Relaxed structures from a DFT study of these cases:
- solid Zr(C17H33N2Si2)(Me) (C17H33N2Si2 has SMILES CC(C)(C)[N-][Si](C)(C)c1ccc[c-]1[Si](C)(C)[N-]C(C)(C)C); molecular crystal, 4 formula units per primitive cell
- gaseous Zr(C17H33N2Si2)(Me) (C17H33N2Si2 has SMILES CC(C)(C)[N-][Si](C)(C)c1ccc[c-]1[Si](C)(C)[N-]C(C)(C)C); 4 formula units per primitive cell

They can include metastable forms, forms that only their symmetry keeps from distorting, and reference structures, such as a clean host or a free molecule. Many lattices were held, and may come from another functional.

The crystal (ZrSi2C18H36N2), relaxed in rev-vdW-DF2 with the lattice free:
{"group": "P2_1/c", "cell": {"a": 10.856, "b": 12.909, "c": 16.338, "beta": 109.88}, "sites": [["C", "4e", 0.036, 0.5845, 0.6826], ["C", "4e", 0.0409, 0.2112, 0.5828], ["C", "4e", 0.1037, 0.7163, 0.9765], ["C", "4e", 0.11, 0.0068, 0.2113], ["C", "4e", 0.1153, 0.6739, 0.7172], ["C", "4e", 0.1226, 0.1974, 0.3904], ["C", "4e", 0.1339, 0.5811, 0.1894], ["C", "4e", 0.1619, 0.6064, 0.9843], ["C", "4e", 0.1765, 0.7113, 0.434], ["C", "4e", 0.2055, 0.0381, 0.0397], ["C", "4e", 0.2359, 0.5241, 0.7662], ["C", "4e", 0.2433, 0.6351, 0.771], ["C", "4e", 0.3386, 0.1627, 0.7676], ["C", "4e", 0.4457, 0.6771, 0.3271], ["C", "4e", 0.4705, 0.1773, 0.8413], ["C", "4e", 0.4715, 0.1044, 0.6136], ["C", "4e", 0.4743, 0.1027, 0.9153], ["C", "4e", 0.4798, 0.2104, 0.3743], ["H", "4e", 0.0482, 0.1844, 0.6485], ["H", "4e", 0.0647, 0.0867, 0.8624], ["H", "4e", 0.0664, 0.5174, 0.1585], ["H", "4e", 0.0757, 0.086, 0.1954], ["H", "4e", 0.0871, 0.212, 0.0881], ["H", "4e", 0.0967, 0.1568, 0.5568], ["H", "4e", 0.1028, 0.0627, 0.0074], ["H", "4e", 0.1053, 0.5521, 0.0098], ["H", "4e", 0.1345, 0.6325, 0.4272], ["H", "4e", 0.151, 0.1901, 0.3319], ["H", "4e", 0.1523, 0.5768, 0.26], ["H", "4e", 0.1575, 0.1271, 0.4299], ["H", "4e", 0.1595, 0.5782, 0.92], ["H", "4e", 0.1705, 0.7387, 0.369], ["H", "4e", 0.1741, 0.2355, 0.9285], ["H", "4e", 0.2269, 0.5668, 0.1783], ["H", "4e", 0.2487, 0.0238, 0.9883], ["H", "4e", 0.2567, 0.1721, 0.7926], ["H", "4e", 0.2579, 0.1051, 0.0781], ["H", "4e", 0.2642, 0.6049, 0.0287], ["H", "4e", 0.2816, 0.7073, 0.4737], ["H", "4e", 0.3168, 0.0285, 0.2976], ["H", "4e", 0.3251, 0.2203, 0.7154], ["H", "4e", 0.3317, 0.0848, 0.7392], ["H", "4e", 0.3729, 0.1391, 0.5882], ["H", "4e", 0.3846, 0.6231, 0.2782], ["H", "4e", 0.3964, 0.1213, 0.9422], ["H", "4e", 0.3967, 0.1911, 0.3959], ["H", "4e", 0.4263, 0.6646, 0.3884], ["H", "4e", 0.4289, 0.6983, 0.0706], ["H", "4e", 0.4315, 0.6071, 0.5304], ["H", "4e", 0.4509, 0.1564, 0.1604], ["H", "4e", 0.4605, 0.024, 0.6326], ["H", "4e", 0.4614, 0.0222, 0.8917], ["H", "4e", 0.48, 0.1561, 0.3222], ["H", "4e", 0.4889, 0.6019, 0.9404], ["N", "4e", 0.1158, 0.7398, 0.5621], ["N", "4e", 0.4194, 0.6533, 0.6899], ["Si", "4e", 0.0609, 0.7096, 0.1426], ["Si", "4e", 0.4158, 0.6834, 0.7935], ["Zr", "4e", 0.2238, 0.6077, 0.622]]}

A free molecule (18 C, 36 H, 2 N, 2 Si and 1 Zr atoms), relaxed in rev-vdW-DF2:
59
pbc="F F F"
H 2.927 -3.334 1.238
H 1.222 -3.734 0.934
H 2.088 -2.635 -0.175
H 1.047 -1.312 3.817
H 2.268 -2.602 3.603
H 0.548 -2.931 3.264
H 2.376 0.228 2.273
H 2.898 -0.383 0.666
H 3.586 -1.066 2.157
H 1.866 3.224 -0.473
H 2.435 1.624 0.075
H 3.236 2.415 -1.293
H 1.949 -0.454 -1.432
H 2.823 0.381 -2.752
H 1.162 -0.217 -3.009
H 0.64 3.487 -2.66
H 0.4 2.08 -3.735
H 2.036 2.728 -3.479
H -1.98 -2.854 2.903
H -1.187 -4.136 1.958
H -2.82 -3.591 1.517
H -0.244 -2.336 -1.634
H -1.916 -2.95 -1.484
H -0.559 -3.88 -0.813
H -2.175 3.587 -1.829
H -3.466 2.588 -2.55
H -1.993 2.952 -3.477
H -1.23 0.247 -4.108
H -2.796 -0.257 -3.441
H -1.31 -1.108 -2.958
H 0.308 2.078 3.51
H -0.001 3.401 2.369
H 1.561 2.556 2.339
H -2.833 2.082 2.868
H -2.338 -0.552 2.947
H -2.809 2.844 0.294
N 0.29 -1.12 1.227
N -0.014 1.371 -1.077
C 1.968 -2.926 0.88
C 1.34 -2.171 3.193
C 2.663 -0.672 1.702
C 2.257 2.252 -0.814
C 1.838 0.246 -2.274
C 1.071 2.527 -2.985
C 1.54 -1.719 1.733
C 1.265 1.588 -1.782
C -1.838 -3.25 1.887
C -0.946 -2.86 -0.97
C -2.373 2.715 -2.471
C -1.728 -0.123 -3.197
C 0.472 2.407 2.466
C -2.674 1.434 2.008
C -2.438 0.042 2.039
C -2.683 1.822 0.65
C -2.266 -0.457 0.701
C -2.431 0.684 -0.186
Si -1.138 -1.98 0.683
Si -1.582 1.136 -1.807
Zr -0.309 0.884 0.964
